Relaxed point defects in Ba3Ti3O8 (Cmmm)

Each is one defect in a periodic cell, named by the atoms that it adds and removes. Nearby atoms may have rearranged, and its site needn't be the most stable one. Unless it was free, the lattice is the bulk crystal's, which may come from another functional.

One O vacancy (Ba12O31Ti12, net moment 3.8 μB), relaxed in r2SCAN:
55
Lattice="0 5.6642 7.9774 0 -5.6642 7.9774 8.5011 2.8321 -3.9887" pbc="T T T"
O 4.284 1.383 0.041
Ti 8.499 2.832 0.014
O 7.116 4.203 0.006
O 7.09 1.419 0.058
Ba 2.837 0 1.994
O 2.799 2.831 1.996
Ba 5.627 2.841 1.993
O 4.284 -1.383 3.948
O 7.09 -1.419 3.931
O 4.285 1.388 3.95
O 7.098 1.424 3.934
Ti 5.651 5.669 3.938
O 1.374 -1.383 3.995
O 1.372 1.369 3.999
Ti 8.487 2.832 3.98
Ti 2.846 2.851 3.986
O 4.25 4.246 3.986
O 7.123 4.202 3.983
O 7.116 7.125 3.983
Ti 5.655 -0.004 4.15
Ba 0.018 -2.832 5.983
O 2.827 -2.832 5.983
Ba 5.623 -2.832 5.983
Ba 2.846 -0.002 5.988
O 5.707 0.001 5.992
Ba 0.015 2.832 5.983
O 2.829 2.832 5.983
Ba 5.625 2.832 5.983
Ba 2.846 5.666 5.978
O 5.707 5.663 5.974
Ti 5.655 5.668 7.816
O 1.374 -4.281 7.971
Ti 2.831 -2.812 7.985
O 1.383 -1.39 7.978
O 4.248 -1.416 7.982
Ti 5.651 -0.004 8.028
O 1.381 1.376 7.974
O 4.25 1.418 7.98
O 7.123 1.462 7.983
Ti 2.846 2.813 7.98
Ti 8.487 2.833 7.986
O 7.098 4.24 8.032
O 1.372 4.295 7.967
O 4.285 4.276 8.016
Ba 0.02 -2.838 9.987
Ba 2.854 0 9.972
O 5.694 0 9.972
Ba 0.02 2.838 9.957
O 2.799 2.833 9.971
Ba 5.627 2.823 9.973
O 1.381 -1.376 11.97
O 1.383 1.39 11.966
O 4.248 1.416 11.962
Ti 2.831 2.812 11.959
Ti 8.499 2.833 11.952
